Relaxed crystal structures

Ni2ZrGa (Fm-3m), relaxed in PBE:
{"group": "Fm-3m", "cell": {"a": 6.118}, "sites": [["Zr", "4a", 0, 0, 0], ["Ga", "4b", 0.5, 0.5, 0.5], ["Ni", "8c", 0.25, 0.25, 0.25]]}

Ni2VGa (Fm-3m), relaxed in PBE:
{"group": "Fm-3m", "cell": {"a": 5.804}, "sites": [["V", "4a", 0, 0, 0], ["Ga", "4b", 0.5, 0.5, 0.5], ["Ni", "8c", 0.25, 0.25, 0.25]]}

Ru2TiGa (Fm-3m), relaxed in PBE:
{"group": "Fm-3m", "cell": {"a": 6.103}, "sites": [["Ti", "4a", 0, 0, 0], ["Ga", "4b", 0.5, 0.5, 0.5], ["Ru", "8c", 0.25, 0.25, 0.25]]}

ScRu2Ga (Fm-3m), relaxed in PBE:
{"group": "Fm-3m", "cell": {"a": 6.232}, "sites": [["Sc", "4a", 0, 0, 0], ["Ga", "4b", 0.5, 0.5, 0.5], ["Ru", "8c", 0.25, 0.25, 0.25]]}

LiRh2Ga (Fm-3m), relaxed in PBE:
{"group": "Fm-3m", "cell": {"a": 5.948}, "sites": [["Li", "4a", 0, 0, 0], ["Ga", "4b", 0.5, 0.5, 0.5], ["Rh", "8c", 0.25, 0.25, 0.25]]}

MgRu2Ga (Fm-3m), relaxed in PBE:
{"group": "Fm-3m", "cell": {"a": 6.134}, "sites": [["Mg", "4a", 0, 0, 0], ["Ga", "4b", 0.5, 0.5, 0.5], ["Ru", "8c", 0.25, 0.25, 0.25]]}

MgRu (Pm-3m), relaxed in PBE:
{"group": "Pm-3m", "cell": {"a": 3.131}, "sites": [["Mg", "1a", 0, 0, 0], ["Ru", "1b", 0.5, 0.5, 0.5]]}

Ni2TiGa (Fm-3m), relaxed in PBE:
{"group": "Fm-3m", "cell": {"a": 5.894}, "sites": [["Ti", "4a", 0, 0, 0], ["Ga", "4b", 0.5, 0.5, 0.5], ["Ni", "8c", 0.25, 0.25, 0.25]]}

Sc2RuGa (Fm-3m), relaxed in PBE:
{"group": "Fm-3m", "cell": {"a": 6.559}, "sites": [["Ru", "4a", 0, 0, 0], ["Ga", "4b", 0.5, 0.5, 0.5], ["Sc", "8c", 0.25, 0.25, 0.25]]}

Sc2ZnGa (Fm-3m), relaxed in PBE:
{"group": "Fm-3m", "cell": {"a": 6.7}, "sites": [["Zn", "4a", 0, 0, 0], ["Ga", "4b", 0.5, 0.5, 0.5], ["Sc", "8c", 0.25, 0.25, 0.25]]}
